Relaxed structures: P41212 MgAs4(101) on P63mc ZnO(11-20)

1 cell of MgAs4(101) on 3 of ZnO(11-20), with [010] along [0001]; the film is strained by +0.3% and −3.7% in the plane and +1.6% along its normal. The learned potential PET-MAD placed the film on the substrate, for up to three pairs of terminations. DFT then relaxed up to 6 Å on each side of the interface, with the rest of the substrate held and the rest of the film rigid, and the same atoms of each slab alone.

The interface (80 As, 20 Mg, 84 O and 84 Zn atoms), relaxed in r2SCAN+rVV10:
268
Lattice="5.2019 0 0 0 16.7942 0 0 0 64" pbc="T T F"
O 3.242 0.98 7.611
O 0.642 4.628 7.613
O 3.242 6.578 7.611
O 0.642 10.227 7.613
O 3.242 12.176 7.611
O 0.642 15.825 7.613
Zn 5.065 0.711 7.856
Zn 2.465 4.895 7.859
Zn 5.065 6.309 7.856
Zn 2.465 10.493 7.859
Zn 5.065 11.907 7.856
Zn 2.465 16.091 7.859
O 0.631 1.843 9.232
Zn 2.601 1.911 9.181
Zn 0 3.692 9.18
O 3.232 3.761 9.231
O 0.631 7.442 9.232
Zn 2.601 7.509 9.181
Zn 0 9.29 9.18
O 3.232 9.359 9.231
O 0.631 13.04 9.232
Zn 2.601 13.107 9.181
Zn 0 14.888 9.18
O 3.232 14.957 9.231
O 3.218 0.95 10.829
O 0.618 4.651 10.83
O 3.218 6.548 10.829
O 0.618 10.249 10.83
O 3.218 12.146 10.829
O 0.618 15.847 10.83
Zn 5.193 0.916 10.863
Zn 2.592 4.683 10.864
Zn 5.193 6.514 10.863
Zn 2.592 10.281 10.864
Zn 5.193 12.112 10.863
Zn 2.592 15.879 10.864
O 0.627 1.866 12.452
Zn 2.603 1.866 12.452
Zn 0.002 3.732 12.452
O 3.228 3.732 12.452
O 0.627 7.464 12.452
Zn 2.603 7.464 12.452
Zn 0.002 9.33 12.452
O 3.228 9.33 12.452
O 0.627 13.062 12.452
Zn 2.603 13.062 12.452
Zn 0.002 14.928 12.452
O 3.228 14.928 12.452
Zn 0.002 0.933 14.068
O 3.228 0.933 14.068
O 0.627 4.665 14.068
Zn 2.603 4.665 14.068
Zn 0.002 6.531 14.068
O 3.228 6.531 14.068
O 0.627 10.263 14.068
Zn 2.603 10.263 14.068
Zn 0.002 12.129 14.068
O 3.228 12.129 14.068
O 0.627 15.861 14.068
Zn 2.603 15.861 14.068
O 0.627 1.866 15.684
Zn 2.603 1.866 15.684
Zn 0.002 3.732 15.684
O 3.228 3.732 15.684
O 0.627 7.464 15.684
Zn 2.603 7.464 15.684
Zn 0.002 9.33 15.684
O 3.228 9.33 15.684
O 0.627 13.062 15.684
Zn 2.603 13.062 15.684
Zn 0.002 14.928 15.684
O 3.228 14.928 15.684
Zn 0.002 0.933 17.3
O 3.228 0.933 17.3
O 0.627 4.665 17.3
Zn 2.603 4.665 17.3
Zn 0.002 6.531 17.3
O 3.228 6.531 17.3
O 0.627 10.263 17.3
Zn 2.603 10.263 17.3
Zn 0.002 12.129 17.3
O 3.228 12.129 17.3
O 0.627 15.861 17.3
Zn 2.603 15.861 17.3
O 0.627 1.866 18.916
Zn 2.603 1.866 18.916
Zn 0.002 3.732 18.916
O 3.228 3.732 18.916
O 0.627 7.464 18.916
Zn 2.603 7.464 18.916
Zn 0.002 9.33 18.916
O 3.228 9.33 18.916
O 0.627 13.062 18.916
Zn 2.603 13.062 18.916
Zn 0.002 14.928 18.916
O 3.228 14.928 18.916
Zn 0.002 0.933 20.532
O 3.228 0.933 20.532
O 0.627 4.665 20.532
Zn 2.603 4.665 20.532
Zn 0.002 6.531 20.532
O 3.228 6.531 20.532
O 0.627 10.263 20.532
Zn 2.603 10.263 20.532
Zn 0.002 12.129 20.532
O 3.228 12.129 20.532
O 0.627 15.861 20.532
Zn 2.603 15.861 20.532
O 0.627 1.866 22.148
Zn 2.603 1.866 22.148
Zn 0.002 3.732 22.148
O 3.228 3.732 22.148
O 0.627 7.464 22.148
Zn 2.603 7.464 22.148
Zn 0.002 9.33 22.148
O 3.228 9.33 22.148
O 0.627 13.062 22.148
Zn 2.603 13.062 22.148
Zn 0.002 14.928 22.148
O 3.228 14.928 22.148
O 3.216 0.917 23.722
Zn 5.179 0.936 23.741
O 0.612 15.872 23.742
Zn 2.579 15.862 23.73
O 0.622 4.687 23.759
Zn 2.599 4.688 23.762
O 3.229 6.547 23.786
Zn 0.008 6.56 23.788
O 0.633 10.246 23.78
Zn 2.612 10.225 23.785
O 3.226 12.096 23.751
Zn 5.201 12.106 23.763
Zn 2.546 1.943 25.244
O 0.588 1.921 25.306
O 3.179 14.843 25.285
Zn 5.141 14.864 25.265
O 3.205 3.782 25.415
Zn 5.186 3.788 25.39
Zn 2.619 7.42 25.45
O 0.64 7.464 25.416
Zn 0.024 9.336 25.411
O 3.249 9.288 25.39
O 0.606 13.021 25.409
Zn 2.584 12.979 25.385
O 3.162 0.835 26.744
Zn 2.434 15.814 26.82
Zn 5.11 0.985 26.917
O 0.481 15.895 26.868
O 0.623 4.692 27.023
O 3.262 11.999 26.969
Zn 2.595 4.694 27.082
O 3.252 6.537 27.113
Zn 0.033 6.558 27.088
Zn 2.63 10.124 27.061
O 0.657 10.273 27.064
Zn 0.037 12.132 27.1
Zn 2.457 1.799 28.222
Zn 4.812 14.841 28.204
O 2.963 14.683 28.312
O 0.565 1.952 28.426
Zn 5.132 9.139 28.489
O 3.206 3.613 28.627
Zn 5.153 3.735 28.586
O 0.719 7.457 28.642
Zn 2.572 12.717 28.577
O 0.63 13.257 28.632
Zn 2.61 7.549 28.714
O 3.287 9.336 28.686
Mg 1.7 14.695 29.815
As 2.623 0.412 30.22
Mg 2.653 3.244 30.459
As 4.714 16.086 30.676
As 0.762 4.955 30.829
As 3.026 12.629 31.103
As 2.617 6.517 31.251
As 0.847 0.802 31.98
As 1.336 8.371 32.179
As 3.541 14.689 32.342
As 4.153 2.423 32.433
As 0.956 12.078 32.35
As 3.298 9.538 32.747
As 0.262 4.356 33.114
As 3.583 5.842 33.479
As 0.182 13.929 33.704
Mg 1.654 16.161 34.059
As 2.341 11.254 34.197
As 3.052 1.735 34.46
Mg 4.864 8.031 34.468
Mg 2.231 4.171 35.279
As 0.464 10.418 35.456
As 4.945 0.826 35.692
Mg 4.258 12.688 35.84
As 1.158 6.459 36.109
As 2.709 14.877 36.104
As 2.92 7.997 36.733
As 0.787 2.565 37.019
As 4.125 4.03 37.483
As 1.524 9.856 37.55
As 0.954 14.03 37.548
As 3.553 16.65 37.489
As 3.39 11.317 38.016
As 0.322 5.886 38.303
As 3.762 7.425 38.923
As 0.105 15.803 38.931
Mg 1.653 1.198 39.2
As 2.351 13.06 39.341
As 3.091 3.449 39.606
Mg 4.816 9.782 39.739
Mg 2.214 5.848 40.49
As 0.492 12.187 40.619
As 4.945 2.574 40.885
Mg 4.258 14.436 41.032
As 1.158 8.207 41.301
As 2.709 16.624 41.297
As 2.92 9.744 41.926
As 0.787 4.313 42.212
As 3.553 1.603 42.682
As 4.125 5.778 42.675
As 1.524 11.604 42.742
As 0.954 15.778 42.74
As 3.39 13.065 43.208
As 0.322 7.634 43.496
As 0.105 0.757 44.124
As 3.762 9.173 44.115
Mg 1.653 2.946 44.393
As 2.351 14.808 44.534
As 3.091 5.197 44.798
Mg 4.816 11.53 44.932
Mg 2.214 7.596 45.683
As 0.492 13.935 45.812
As 4.945 4.321 46.077
Mg 4.258 16.184 46.225
As 2.709 1.578 46.489
As 1.158 9.954 46.494
As 2.92 11.492 47.118
As 0.787 6.061 47.404
As 0.954 0.731 47.933
As 3.553 3.351 47.874
As 4.125 7.526 47.868
As 1.524 13.352 47.935
As 3.39 14.813 48.401
As 0.322 9.382 48.688
As 0.105 2.504 49.316
As 3.762 10.921 49.308
Mg 1.653 4.694 49.586
As 2.351 16.556 49.727
As 3.091 6.945 49.991
Mg 4.856 13.231 50.136
Mg 2.246 9.37 50.881
As 0.459 15.686 50.91
As 4.945 6.103 51.3
Mg 4.235 1.203 51.384
As 2.692 3.376 51.717
As 1.212 11.689 51.744
As 2.995 13.223 52.3
As 0.685 7.902 52.599
As 4.067 9.309 52.977
As 1.577 15.084 52.951
As 0.887 2.522 53.083
As 3.493 5.192 53.103
As 3.333 16.605 53.452
As 0.25 11.093 53.916
As 0.142 4.36 54.486
As 3.72 12.69 54.543
As 2.111 1.313 54.89
Mg 4.919 15.079 54.872
Mg 4.401 2.236 55.718
As 0.644 0.221 56.422

The strained slab of P41212 MgAs4(101) alone (80 As and 20 Mg atoms), relaxed in r2SCAN+rVV10:
100
Lattice="5.2019 0 0 0 16.7942 0 0 0 40.96" pbc="T T F"
As 3.345 0.33 6.679
Mg 1.862 15.136 7.411
Mg 2.365 2.26 8.221
As 4.775 16.045 8.259
As 1.197 4.706 8.606
As 2.825 13.019 8.662
As 3.01 6.246 9.236
As 0.789 0.759 9.707
As 0.952 12.209 10.044
As 3.543 14.845 10.078
As 4.223 2.277 10.191
As 3.389 9.617 10.41
As 1.783 7.977 10.492
As 0.475 4.126 10.835
As 3.873 5.658 11.449
As 0.139 13.992 11.466
Mg 1.684 16.17 11.793
As 2.365 11.316 11.879
As 3.118 1.678 12.243
Mg 4.834 7.978 12.337
Mg 2.299 4.094 13.067
As 0.523 10.397 13.166
As 4.986 0.788 13.463
Mg 4.299 12.65 13.61
As 1.199 6.421 13.879
As 2.749 14.839 13.875
As 2.961 7.959 14.504
As 0.828 2.527 14.79
As 4.166 3.992 15.254
As 1.565 9.818 15.32
As 0.994 13.992 15.319
As 3.593 16.612 15.26
As 3.431 11.279 15.786
As 0.363 5.848 16.074
As 3.803 7.387 16.693
As 0.146 15.765 16.702
Mg 1.694 1.16 16.971
As 2.392 13.022 17.112
As 3.131 3.411 17.376
Mg 4.857 9.744 17.51
Mg 2.255 5.81 18.261
As 0.533 12.149 18.39
As 4.986 2.535 18.655
Mg 4.299 14.398 18.803
As 1.199 8.169 19.072
As 2.749 16.586 19.067
As 2.961 9.706 19.697
As 0.828 4.275 19.982
As 4.166 5.74 20.446
As 3.593 1.565 20.452
As 1.565 11.566 20.513
As 0.994 15.74 20.511
As 3.431 13.027 20.979
As 0.363 7.596 21.266
As 0.146 0.719 21.894
As 3.803 9.135 21.886
Mg 1.694 2.908 22.164
As 2.392 14.77 22.305
As 3.131 5.159 22.569
Mg 4.857 11.492 22.703
Mg 2.255 7.558 23.453
As 0.533 13.897 23.582
As 4.986 4.283 23.848
Mg 4.299 16.146 23.995
As 2.749 1.54 24.26
As 1.199 9.916 24.265
As 2.961 11.454 24.889
As 0.828 6.022 25.175
As 3.593 3.313 25.645
As 4.166 7.488 25.639
As 0.994 0.693 25.704
As 1.565 13.314 25.705
As 3.431 14.775 26.171
As 0.363 9.344 26.459
As 0.146 2.466 27.087
As 3.803 10.883 27.079
Mg 1.694 4.655 27.356
As 2.392 16.518 27.497
As 3.131 6.907 27.762
Mg 4.896 13.193 27.907
Mg 2.286 9.332 28.652
As 0.5 15.648 28.68
As 4.986 6.065 29.07
Mg 4.276 1.165 29.154
As 2.732 3.338 29.488
As 1.252 11.651 29.515
As 3.036 13.185 30.07
As 0.726 7.864 30.37
As 4.108 9.271 30.748
As 1.617 15.046 30.721
As 0.928 2.484 30.853
As 3.534 5.154 30.873
As 3.374 16.567 31.222
As 0.291 11.055 31.686
As 0.183 4.322 32.257
As 3.761 12.652 32.313
Mg 4.96 15.041 32.643
As 2.151 1.275 32.661
Mg 4.442 2.198 33.489
As 0.684 0.183 34.193
